Relaxed structures: amorphous Si68Y20B12 oxynitride with 60% N

A learned potential made each cell by melting and quenching, and DFT then relaxed it at 0 K.

A cell of the glass, with its volume free (B5N35O23Si28Y8), relaxed in r2SCAN+rVV10:
99
Lattice="10.7468 0 0 0 10.7468 0 0 0 10.7468" pbc="T T T"
Si 3.795 4.722 0.132
N 0.17 3.098 0.542
Y 10.426 7.559 0.593
O 9.43 5.459 0.712
Si 2.695 8.477 0.752
O 1.345 9.318 0.767
Y 5.883 8.321 0.861
N 3.326 0.972 1.028
O 8.565 1.815 0.986
O 2.03 6.94 1.044
O 5.917 0.011 1.157
Si 10.333 4.358 1.461
Y 1.201 0.761 1.589
N 3.441 4.586 1.83
Si 4.701 0.709 1.981
O 7.37 7.34 2.021
O 3.757 8.611 2.057
Si 2.291 5.797 2.25
N 0.794 5.085 2.491
Si 9.071 1.823 2.588
N 5.051 2.281 2.606
O 9.73 8.232 2.67
O 10.048 0.55 2.77
Si 3.602 3.254 2.918
N 9.814 3.358 2.94
N 1.992 2.521 3.271
Si 8.422 7.376 3.276
O 1.844 9.94 3.302
O 4.392 10.642 3.378
Si 0.677 3.704 3.522
Si 3.35 9.422 3.52
O 2.755 6.593 3.591
N 7.756 1.786 3.652
Si 6.126 2.378 3.935
N 9.055 6.134 4.254
Y 10.655 9.678 4.277
O 7.593 8.252 4.421
N 3.781 3.642 4.609
N 6.224 3.912 4.596
Si 3.817 6.907 4.794
Y 8.411 4.044 4.899
B 4.965 4.516 4.957
N 3.724 8.581 4.997
Si 2.362 2.767 5.05
O 6.084 1.195 5.217
N 0.948 3.791 5.193
Si 7.811 1.094 5.253
O 8.454 10.347 5.31
O 0.148 0.632 5.45
N 4.842 5.859 5.399
Si 9.69 6.387 5.801
Si 8.057 8.821 5.857
O 0.556 6.08 5.97
O 1.913 9.642 6.083
N 2.566 1.583 6.192
B 0.993 4.781 6.232
N 8.46 2.19 6.335
B 3.262 9.315 6.287
Si 1.359 0.436 6.467
N 9.448 7.962 6.524
O 8.989 5.19 6.728
Y 4.668 1.408 6.983
N 6.91 9.038 7.041
N 3.987 9.821 7.397
N 1.516 4.486 7.524
Si 8.315 1.663 7.913
N 4.235 3.458 7.919
N 0.832 0.285 8.075
N 6.648 1.142 8.212
O 5.135 7.142 8.169
N 8.802 0.011 8.271
Si 6.571 7.882 8.29
Si 7.164 10.257 8.263
Si 9.575 7.586 8.392
Si 2.604 3.559 8.488
O 2.538 6.943 8.526
Si 1.43 5.732 8.763
N 7.946 7.076 8.788
Y 8.576 4.91 8.948
B 5.134 3.629 8.993
N 10.576 6.268 8.958
Si 4.447 9.778 9.006
Si 10.264 10.331 8.981
O 6.464 3.912 9.101
B 1.114 1.119 9.176
N 2.197 2.046 9.304
N 8.804 2.6 9.259
Si 3.972 7.035 9.321
O 4.465 0.644 9.438
N 6.176 9.292 9.373
N 10.109 8.771 9.477
N 2.408 4.706 9.816
N 3.74 8.646 10.13
N 0.042 0.746 10.207
Si 3.537 1.729 10.305
Y 6.661 1.933 10.396
N 4.569 3.166 10.4
Si 9.823 2.145 10.526
N 4.608 6.191 10.634

A cell of the glass, with its volume free (B5N35O23Si28Y8), relaxed in r2SCAN+rVV10:
99
Lattice="10.774 0 0 0 10.774 0 0 0 10.774" pbc="T T T"
Si 2.414 6.183 0.005
N 7.624 7.142 0.08
N 1.327 7.447 0.124
Si 2.034 3.294 0.155
N 4.119 6.532 0.175
O 7.824 0.77 0.48
B 4.979 5.468 0.606
Y 2.36 10.321 0.636
O 10.028 2.118 0.831
B 8.549 6.509 0.8
O 1.994 1.864 0.976
N 2.082 4.733 1.15
N 6.609 2.972 1.511
O 9.496 5.97 1.452
Y 10.744 8.336 1.771
O 0.095 10.628 1.801
N 4.807 4.771 1.862
Si 7.273 1.428 1.952
Si 10.291 1.317 2.267
B 6.015 4.041 2.334
O 2.133 8.688 2.286
O 6.058 0.532 2.363
Si 3.271 4.497 2.498
Si 2.097 1.811 2.724
N 2.711 0.268 2.961
N 8.679 1.329 2.985
O 3.29 2.915 2.961
Y 0.112 4.798 2.96
N 0.566 2.368 3.127
N 9.161 8.648 3.444
N 6.575 4.492 3.537
O 0.281 6.853 3.541
Si 2.332 9.498 3.674
O 2.571 5.274 3.783
Y 4.799 0.356 3.989
N 6.28 9.15 4.012
Si 7.887 9.287 4.269
O 9.368 4.467 4.464
Si 10.39 8.005 4.48
N 4.793 6.701 4.555
O 0.946 9.134 4.634
Si 8.586 1.323 4.722
Si 7.803 4.029 4.655
N 3.613 9.209 4.773
Si 5.769 5.339 4.887
Si 5.095 8.328 4.879
Si 3.419 5.781 5.224
N 7.577 2.492 5.317
N 8.351 10.471 5.414
N 10.148 1.181 5.501
N 2.362 1.252 5.635
N 4.467 4.481 5.67
O 5.053 1.442 5.873
N 7.152 5.085 5.881
N 9.728 7.508 5.91
Si 0.863 1.537 6.148
B 9.617 10.716 6.089
N 2.462 6.665 6.315
O 5.648 8.443 6.449
Si 3.662 1.241 6.673
Y 9.291 5.428 6.709
Y 2.275 8.882 6.788
Y 5.911 3.266 6.855
N 10.3 10.023 7.169
N 0.763 4.652 7.3
Si 9.744 8.336 7.361
O 3.771 10.546 7.399
Si 1.624 6.057 7.675
N 0.733 1.7 7.847
Si 6.481 8.279 7.8
O 3.855 2.302 7.911
O 9.52 3.392 8.122
N 0.41 7.539 8.143
N 8.167 8.355 8.059
Si 0.397 3.356 8.278
Si 0.101 0.211 8.534
N 8.135 5.274 8.702
N 5.796 6.931 8.664
O 6.018 9.65 8.75
N 3.541 8.515 8.864
Si 4.358 9.96 8.861
B 8.603 3.999 9.002
N 2.693 5.924 9.036
Si 4.133 6.987 9.233
O 9.468 0.644 9.36
N 1.124 9.995 9.407
Si 4.246 1.968 9.493
O 5.813 2.474 9.461
Si 6.964 6.098 9.609
Si 0.599 8.343 9.677
O 0.846 3.471 9.849
N 4.046 0.393 10.005
N 8.182 3.13 10.046
Y 7.946 9.351 10.139
O 3.494 3.169 10.258
O 9.912 8.669 10.44
Si 8.963 1.711 10.484
N 6.055 4.968 10.524
Si 6.603 3.383 10.627

A cell of the glass, with its volume free (B5N36O25Si29Y9), relaxed in r2SCAN+rVV10:
104
Lattice="10.715 0 0 0 10.715 0 0 0 10.715" pbc="T T T"
N 3.104 7.268 0.036
O 2.612 10.506 0.195
O 6.183 7.419 0.466
Y 9.643 2.894 0.712
Si 1.753 0.995 0.801
Si 5.332 10.308 0.853
N 2.836 4.499 0.987
N 7.436 2.477 1.096
Si 6.2 3.602 1.079
N 0.662 6.128 1.331
Si 2.487 6.148 1.3
N 6.953 10.333 1.431
O 6.864 5.061 1.463
O 4.597 8.872 1.537
O 0.87 0.004 1.848
N 2.68 2.151 1.767
B 2.15 3.519 1.774
B 4.099 1.977 1.933
N 4.583 0.647 2.017
Y 2.413 8.939 1.985
Si 7.475 1.075 2.096
O 4.976 3.091 2.115
O 9.235 0.989 2.412
O 9.328 4.444 2.495
N 1.023 3.698 2.642
Y 6.483 8.317 2.59
Si 0.197 5.182 2.695
Si 7.879 5.319 2.693
N 2.935 6.746 2.739
Si 10.464 0.009 3.024
N 8.288 6.91 3.008
O 7.113 1.67 3.611
N 10.396 9.084 3.64
Si 4.454 0.074 3.671
O 7.174 4.473 3.911
O 5.381 6.752 3.898
N 3.095 9.784 3.921
Si 9.618 7.507 3.97
N 0.008 6.088 4.098
Si 3.82 6.183 4.067
N 5.785 9.882 4.224
N 0.396 0.724 4.437
O 4.034 1.542 4.393
Y 1.933 2.459 4.406
Y 8.893 2.79 4.399
O 3.839 4.548 4.393
Y 5.547 3.094 4.594
Si 0.264 9.859 5.22
N 3.045 7.092 5.321
Si 3.123 8.849 5.299
Y 7.064 6.458 5.372
N 8.973 7.651 5.477
N 0.222 3.522 5.633
Si 10.471 5.241 5.613
N 8.81 5.003 5.855
Si 5.796 9.777 5.892
N 1.497 8.954 6.033
N 7.461 2.738 6.241
N 9.659 10.079 6.281
O 5.847 0.606 6.453
Si 1.798 7.26 6.466
O 7.011 8.883 6.522
N 4.389 9.02 6.56
O 0.676 6.121 6.662
Si 8.675 8.717 6.705
O 5.44 6.32 6.754
Si 8.312 3.98 7.056
B 9.613 0.414 7.216
Si 6.993 1.408 7.206
Si 0.353 2.924 7.276
Si 4.516 7.45 7.414
O 1.984 3.19 7.474
O 3.309 0.977 7.643
N 0.01 1.273 7.694
N 8.302 0.521 7.827
O 4.805 3.3 7.76
N 2.808 7.444 7.895
Si 3.341 2.489 8.091
N 9.716 3.715 8.107
N 8.879 8.094 8.26
N 7.47 4.564 8.494
Y 2.964 9.949 8.76
N 6.764 1.912 8.874
Si 6.089 3.477 8.874
O 5.186 7.425 8.951
B 8.029 1.207 9.062
B 8.959 4.425 9.09
O 2.95 5.146 9.191
Si 2.319 6.664 9.303
Si 10.209 8.347 9.286
Si 10.644 0.733 9.395
N 0.641 6.935 9.416
N 0.297 9.81 9.355
Y 7.453 6.82 9.561
O 3.253 2.624 9.715
O 9.054 1.201 9.972
N 4.937 9.744 9.996
N 5.363 4.026 10.326
Si 3.628 4.113 10.26
N 9.309 5.014 10.323
N 0.691 1.773 10.503
Si 4.806 8.082 10.535
Si 10.389 6.292 10.668
O 9.412 7.659 10.696

A cell of the glass, with its volume free (B5N35O23Si28Y8), relaxed in r2SCAN+rVV10:
99
Lattice="10.7305 0 0 0 10.7305 0 0 0 10.7305" pbc="T T T"
N 1.615 7.183 0.122
O 4.858 2.946 0.315
Si 4.188 4.493 0.545
Si 3.071 8.111 0.458
O 8.399 8.534 0.464
O 3.013 9.727 0.485
Si 7.213 0.746 0.551
N 5.827 5.088 0.699
N 0.075 1.769 0.917
Si 1.673 2.274 1.105
Si 6.525 3.43 1.244
O 5.846 0.268 1.341
O 1.394 3.894 1.52
Si 8.481 5.544 1.467
Si 10.199 0.38 1.616
N 8.504 0.675 1.635
N 0.217 9.571 1.754
N 9.818 6.493 1.867
Si 8.697 7.831 1.93
O 7.399 6.754 1.972
N 7.945 4.109 2.087
N 3.581 4.879 2.057
O 3.311 7.81 2.066
B 2.337 4.395 2.488
Y 1.195 6.718 2.47
Y 2.453 9.977 2.646
N 2.211 1.732 2.653
N 6.204 2.483 2.674
Si 5.839 0.812 2.895
Y 5.233 6.443 2.91
Si 8.53 1 3.422
N 8.769 8.705 3.41
Si 10.379 9.439 3.407
N 10.149 0.421 3.576
Si 7.395 3.444 3.575
O 5.999 8.367 3.586
N 4.364 0.458 3.651
Y 0.205 2.76 3.819
N 1.772 4.641 3.8
N 7.099 0.163 3.861
Si 3.284 1.817 3.96
N 8.68 2.534 4.123
N 0.991 8.62 4.051
Si 7.238 9.192 4.141
N 4.037 3.231 4.627
N 6.428 4.384 4.627
N 4.11 6.094 4.833
Si 3.09 4.71 4.986
B 5.41 3.43 5.068
B 1.884 8.32 5.127
N 2.526 0.776 5.188
N 3.318 8.858 5.162
Si 3.917 10.44 5.204
O 7.196 9.145 5.805
Si 3.719 7.299 5.938
N 0.442 2.423 6.073
N 1.917 7.241 6.057
O 5.892 2.727 6.238
N 5.184 10.716 6.266
Si 1.359 1.066 6.422
B 6.581 10.217 6.405
O 10.653 5.139 6.533
N 2.572 4.641 6.625
O 0.443 10.381 6.68
Y 7.198 4.592 6.835
Si 1.399 5.837 6.889
Si 10.462 3.57 7.11
Si 5.729 1.34 7.175
N 7.218 0.467 7.278
O 4.677 7.306 7.3
O 8.867 3.52 7.47
O 2.231 1.075 7.804
B 0.621 9.738 7.8
Y 2.634 3.207 8.415
N 1.417 6.345 8.523
O 8.516 9.143 8.474
N 4.93 1.828 8.583
O 0.421 3.453 8.609
Si 8.155 10.729 8.614
N 6.251 4.328 8.845
Si 5.156 7.875 8.811
O 5.027 9.455 8.838
N 0.943 9.122 8.894
O 9.377 0.966 8.96
N 6.777 7.134 9.297
Y 3.443 0.119 9.399
Si 0.585 7.554 9.44
O 9.73 7.183 9.452
Si 5.8 2.848 9.591
Si 8.316 8.013 9.63
Si 2.633 6.203 9.698
N 3.23 4.694 9.936
O 7.202 10.628 9.938
Y 9.533 2.787 9.976
Si 6.714 5.515 9.986
N 3.968 7.326 9.954
O 2.514 1.919 10.5
N 7.157 2.407 10.643
O 8.287 5.246 10.55

A cell of the glass, with its volume free (B5N35O23Si28Y8), relaxed in r2SCAN+rVV10:
99
Lattice="10.7236 0 0 0 10.7236 0 0 0 10.7236" pbc="T T T"
O 10.096 1.989 0.102
O 10.252 7.611 0.125
O 4.716 2.406 0.242
N 4.246 9.453 0.162
Si 5.984 1.4 0.273
N 7.31 2.471 0.271
Si 4.236 7.706 0.322
N 2.321 1.396 0.361
N 2.456 4.114 0.633
Si 8.938 2.941 0.756
O 2.702 7.455 0.828
Si 3.308 2.706 1.065
Si 6.71 5.993 1.078
O 8.165 6.807 1.178
O 0.673 9.947 1.248
Si 9.879 6.621 1.342
O 10.68 5.268 1.388
N 5.454 7.102 1.423
Y 9.072 9.276 1.525
Si 1.563 0.575 1.582
N 5.844 0.353 1.678
Si 4.411 10.1 1.771
N 8.614 0.646 2.144
O 6.972 4.805 2.141
O 0.605 1.613 2.447
N 9.167 3.199 2.468
Y 1.931 8.345 2.539
N 2.888 10.643 2.499
Y 1.318 4.252 2.67
N 10.257 7.631 2.727
Si 7.054 0.845 2.829
N 3.294 2.617 2.753
B 5.271 7.611 2.752
O 4.423 8.752 2.76
Si 9.748 1.594 2.946
Si 7.66 3.809 3.216
N 6.742 2.38 3.511
Si 3.389 1.179 3.677
O 1.728 6.454 3.69
N 5.758 7.099 3.93
Si 0.118 6.692 4.031
O 10.235 5.19 4.179
N 7.227 10.575 4.201
N 4.745 0.388 4.418
N 9.969 1.03 4.55
B 5.933 10.514 4.839
N 7.433 4.337 4.853
N 2.34 1.239 5.011
B 6.39 7.275 5.033
Si 6.662 2.831 5.199
Si 8.495 0.447 5.288
Si 0.779 0.824 5.431
N 10.532 7.383 5.558
Y 8.829 5.72 5.808
O 0.743 9.93 5.774
O 5.205 2.826 6.003
N 7.794 1.845 6.128
N 7.157 7.415 6.136
N 8.799 9.736 6.177
O 6.008 9.972 6.162
Si 10.301 8.903 6.326
Y 4.053 0.827 6.502
N 1.724 4.404 6.542
Y 3.907 4.551 6.727
Si 7.3 9.013 6.695
O 0.548 1.667 6.796
O 3.727 6.757 6.889
Y 1.313 6.565 7.183
Si 0.862 3.182 7.34
Si 8.465 2.53 7.565
N 9.897 3.568 7.734
O 10.61 8.426 7.84
N 7.207 3.772 8.212
B 7.75 5.048 8.172
N 8.76 5.893 8.204
Si 3.879 7.66 8.239
O 4.626 9.106 8.15
O 7.332 9.195 8.294
N 8.622 1.19 8.571
O 2.323 7.929 8.607
N 3.342 0.509 8.682
N 1.73 2.874 8.817
N 3.827 4.684 8.993
Si 9.855 4.765 9.052
O 0.73 5.267 9.208
Si 7.67 10.531 9.157
O 0.634 0.407 9.266
Si 2.073 1.32 9.417
Si 4.54 10.245 9.361
N 6.069 0.371 9.595
N 4.632 6.948 9.585
Si 9.815 0.809 9.739
Si 2.285 4.28 9.689
B 4.824 5.507 9.658
Y 0.752 8.876 9.752
Si 7.177 3.865 10.006
N 8.978 10.133 10.212
N 8.86 4.285 10.384
N 6.114 5.142 10.358

A cell of the glass, with its volume free (B5N35O23Si28Y8), relaxed in r2SCAN+rVV10:
99
Lattice="10.5711 0 0 0 10.5711 0 0 0 10.5711" pbc="T T T"
O 7.924 1.586 0.11
Si 6.886 8.064 0.079
B 1.459 6.112 0.659
N 1.243 7.6 0.914
Y 3.644 0.031 1.065
Y 4.143 6.771 1.095
O 0.416 2.785 1.212
O 3.281 2.184 1.325
N 6.79 3.627 1.287
Si 7.171 1.93 1.55
O 0.648 5.323 1.462
N 7.626 8.306 1.531
Y 10.252 0.829 1.728
O 5.748 1.156 1.925
N 5.872 5.969 2.19
Si 0.792 3.945 2.314
O 8.596 6.087 2.337
Si 7.169 6.991 2.463
Si 1.619 8.159 2.52
N 1.391 9.864 2.451
N 8.267 1.262 2.644
Si 3.506 2.725 2.828
Si 6.207 4.413 2.762
O 2.238 3.761 3.04
N 3.154 7.657 2.96
N 5.119 9.422 3.181
Si 5.301 0.541 3.391
N 4.888 3.611 3.539
N 3.569 1.077 3.56
N 10.201 4.002 3.551
Si 8.985 5.215 3.643
Y 9.103 8.537 3.638
O 0.678 7.479 3.714
Si 1.934 0.297 3.783
N 0.633 1.362 3.865
N 7.458 4.487 4.061
N 7.017 7.67 4.072
Si 3.782 8.711 4.101
B 5.936 8.559 4.198
Si 7.943 0.876 4.317
Si 10.427 2.65 4.645
N 6.261 0.953 4.679
N 9.284 6.418 4.809
N 2.526 9.67 4.965
N 8.836 10.162 4.955
N 8.707 2.198 5.16
Si 0.289 6.722 5.187
Si 4.683 3.872 5.309
N 4.998 8.492 5.312
Si 7.793 3.569 5.511
O 3.976 5.356 5.528
O 3.705 2.733 5.78
Y 7.278 6.314 6.034
Y 4.457 0.777 6.136
N 1.152 5.519 6.052
N 0.454 2.792 6.208
N 0.297 8.087 6.231
N 6.303 3.877 6.349
Si 1.847 8.822 6.319
O 8.904 4.454 6.413
Y 9.91 0.761 6.641
Si 2.79 5.867 6.575
Si 0.038 4.283 6.824
N 2.994 7.614 6.766
Si 4.709 7.997 6.917
O 1.367 10.054 7.292
O 5.714 6.881 7.406
N 5.504 1.974 7.722
B 6.275 3.105 7.676
Si 10.02 7.997 7.723
N 8.735 6.918 7.826
O 4.922 9.39 7.796
O 9.395 9.522 7.939
O 3.175 0.924 8.033
O 3.244 5.266 7.989
O 0.11 4.473 8.408
O 8.389 1.105 8.564
Si 1.822 0.293 8.66
O 0.63 1.371 8.85
Si 4.346 1.761 8.932
B 8.151 6.468 8.93
N 7.114 3.347 9.019
O 0.446 7.84 8.999
Si 8.672 10.132 9.286
B 7.75 2.083 9.389
N 3.424 3.071 9.408
Si 5.485 9.626 9.366
Si 3.617 4.712 9.467
N 7.23 9.323 9.497
Y 1.193 3.284 9.757
N 4.919 0.52 9.938
N 7.423 6.174 10.023
N 2.024 9.922 10.035
O 5.111 5.083 10.073
Si 6.669 4.534 10.303
Si 0.814 8.782 10.279
N 2.525 5.516 10.52
N 5.165 8.321 10.461
O 9.868 9.782 10.461
